Relaxed point defects in InGaAg2O4 (C2/m)

Each is one defect in a periodic cell, named by the atoms that it adds and removes. Nearby atoms may have rearranged, and its site needn't be the most stable one. Unless it was free, the lattice is the bulk crystal's, which may come from another functional.

One O vacancy (Ag20Ga10In10O39), relaxed in r2SCAN:
79
Lattice="-1.5081 0 10.7967 5.5599 -7.8162 5.4267 5.5599 7.8162 5.4267" pbc="T T T"
In 0.015 0 0.019
Ag 2.554 -3.106 3.994
Ag 2.554 3.106 3.994
Ag 2.257 0 4.17
In -0.377 0 5.309
O 6.418 -6.237 6.645
O 6.443 -3.117 6.584
O 6.497 0 6.594
O 6.443 3.117 6.584
O 6.418 6.237 6.645
Ag 2.249 -1.585 6.845
Ag 2.249 1.585 6.845
O 4.228 -4.634 7.127
O 4.228 4.634 7.127
O 4.306 -1.544 7.184
O 4.306 1.544 7.184
Ga 5.064 -6.097 8.054
Ga 5.188 -3.072 8.123
Ga 5.216 0 8.124
Ga 5.188 3.072 8.123
Ga 5.064 6.097 8.054
O 6.045 -4.644 9.046
O 6.045 4.644 9.046
O 6.09 -1.551 9.087
O -0.229 0 9.063
O 6.09 1.551 9.087
Ag 1.812 -3.131 9.39
Ag 8.15 -1.551 9.418
Ag 1.828 0 9.391
Ag 8.15 1.551 9.418
Ag 1.812 3.131 9.39
O 3.991 -6.312 9.637
O 3.889 -3.12 9.643
O 3.904 0 9.642
O 3.889 3.12 9.643
O 3.991 6.312 9.637
In 4.772 -4.693 10.824
In 4.783 -1.554 10.83
In 4.783 1.554 10.83
In 4.772 4.693 10.824
O 5.727 -6.188 12.037
O 5.667 -3.123 11.987
O 5.7 0 12.003
O 5.667 3.123 11.987
O 5.727 6.188 12.037
Ag 7.73 -3.142 12.235
Ag 7.73 3.142 12.235
Ag 1.437 -1.535 12.314
Ag 7.798 0 12.292
Ag 1.437 1.535 12.314
O 3.502 -4.69 12.577
O 3.509 -1.557 12.582
O 3.509 1.557 12.582
O 3.502 4.69 12.577
O 9.907 0 12.701
Ga 4.416 -6.273 13.498
Ga 4.413 -3.118 13.521
Ga 4.402 0 13.538
Ga 4.413 3.118 13.521
Ga 4.416 6.273 13.498
O 5.317 -4.682 14.461
O 5.338 -1.565 14.466
O 5.338 1.565 14.466
O 5.317 4.682 14.461
Ag 7.422 -1.532 14.838
Ag 7.422 1.532 14.838
O 3.135 -3.116 15.041
O 3.097 0 15.038
O 3.135 3.116 15.041
O 3.158 -6.268 15.055
O 3.158 6.268 15.055
In 4.053 -4.671 16.191
In 4.039 -1.539 16.2
In 4.039 1.539 16.2
In 4.053 4.671 16.191
Ag 7.009 -3.126 17.649
Ag 7.099 0 17.599
Ag 7.009 3.126 17.649
O 9.178 0 17.916
